Relaxed structures: I4/mmm Mn2Au(001) on P2/c LuTaO4(11-1)

4 cells of Mn2Au(001) on 1 of LuTaO4(11-1), with [100] along [101]; the film is strained by +3.7% and −0.8% in the plane and −1.6% along its normal. The learned potential PET-MAD placed the film on the substrate, for up to three pairs of terminations. DFT then relaxed up to 6 Å on each side of the interface, with the rest of the substrate held and the rest of the film rigid, and the same atoms of each slab alone.

The slab of P2/c LuTaO4(11-1) alone (12 Lu, 48 O and 12 Ta atoms), relaxed in r2SCAN+rVV10:
72
Lattice="6.8425 0 0 3.2964 6.5736 0 0 0 32" pbc="T T F"
O 7.756 4.821 7.063
O 6.68 1.027 7.347
O 4.662 5.218 7.439
O 2.684 1.464 7.759
Lu 4.726 0.646 8.209
O 4.979 2.845 8.213
Ta 6.413 4.192 8.178
Ta 1.233 0.35 8.286
Lu 2.923 3.731 8.268
O 7.727 3.224 9.129
O 6.367 5.774 9.231
O 9.618 5.775 9.246
O 1.151 0.758 10.261
O 4.707 0.945 10.404
O 3.204 3.273 10.451
O 5.945 3.728 11.071
Ta 9.62 6.276 11.149
Lu 7.992 2.808 11.267
Lu 6.19 5.98 11.415
Ta 4.574 2.559 11.511
O 8.245 5.093 11.587
O 4.158 5.496 12.152
O 6.218 1.354 12.285
O 2.897 1.419 12.378
O 4.445 3.03 13.42
O 7.967 3.095 13.513
O 6.454 5.5 13.625
O 9.254 5.914 14.213
Ta 2.784 1.896 14.289
Lu 4.433 5.044 14.387
Lu 6.206 1.587 14.507
Ta 7.854 4.735 14.605
O 1.384 0.717 14.68
O 4.185 1.131 15.268
O 2.672 3.535 15.38
O 6.194 3.601 15.473
O 7.741 5.212 16.515
O 4.421 5.277 16.608
O 6.454 1.108 16.721
O 2.412 1.522 17.309
Ta 6.081 4.078 17.384
Lu 4.433 0.652 17.482
Lu 2.66 3.768 17.602
Ta 1.011 0.343 17.7
O 4.681 2.898 17.775
O 7.481 3.313 18.364
O 5.968 5.717 18.476
O 9.49 5.782 18.569
O 0.917 0.801 19.62
O 4.399 0.883 19.719
O 2.919 3.319 19.817
O 5.702 3.722 20.391
Ta 9.352 6.249 20.476
Lu 7.742 2.827 20.557
Lu 5.936 6.009 20.703
Ta 4.313 2.549 20.82
O 7.977 5.077 20.921
O 3.893 5.526 21.519
O 5.941 1.302 21.569
O 2.628 1.485 21.698
O 4.323 3.041 22.722
O 7.54 3.034 22.724
O 6.178 5.593 22.822
Lu 5.917 1.604 23.734
Ta 2.563 1.89 23.662
Lu 4.163 5.092 23.67
O 8.963 5.984 23.717
Ta 7.515 4.631 23.758
O 1.099 0.778 24.182
O 2.43 3.609 24.482
O 3.963 1.213 24.589
O 6.177 3.997 24.871

The strained slab of I4/mmm Mn2Au(001) alone (12 Au and 24 Mn atoms), relaxed in r2SCAN+rVV10:
36
Lattice="6.8425 0 0 3.2964 6.5736 0 0 0 25.6" pbc="T T F"
Mn 2.299 0.295 7.25
Mn 5.721 0.295 7.25
Mn 2.237 3.582 7.25
Mn 5.658 3.582 7.25
Mn 3.979 1.939 8.572
Mn 7.4 1.939 8.572
Mn 3.916 5.225 8.572
Mn 7.337 5.225 8.572
Au 2.299 0.295 10.016
Au 5.721 0.295 10.016
Au 2.237 3.582 10.016
Au 5.658 3.582 10.016
Mn 3.979 1.938 11.404
Mn 7.4 1.938 11.404
Mn 3.916 5.225 11.404
Mn 7.337 5.225 11.404
Mn 2.299 0.295 12.775
Mn 5.721 0.295 12.775
Mn 2.237 3.582 12.775
Mn 5.658 3.582 12.775
Au 3.979 1.939 14.178
Au 7.4 1.939 14.178
Au 3.916 5.225 14.178
Au 7.337 5.225 14.178
Mn 2.299 0.295 15.581
Mn 5.721 0.295 15.581
Mn 2.237 3.582 15.581
Mn 5.658 3.582 15.581
Mn 3.979 1.939 16.934
Mn 7.4 1.939 16.934
Mn 3.916 5.225 16.934
Mn 7.337 5.225 16.934
Au 2.299 0.295 18.337
Au 5.721 0.295 18.337
Au 2.237 3.582 18.337
Au 5.658 3.582 18.337
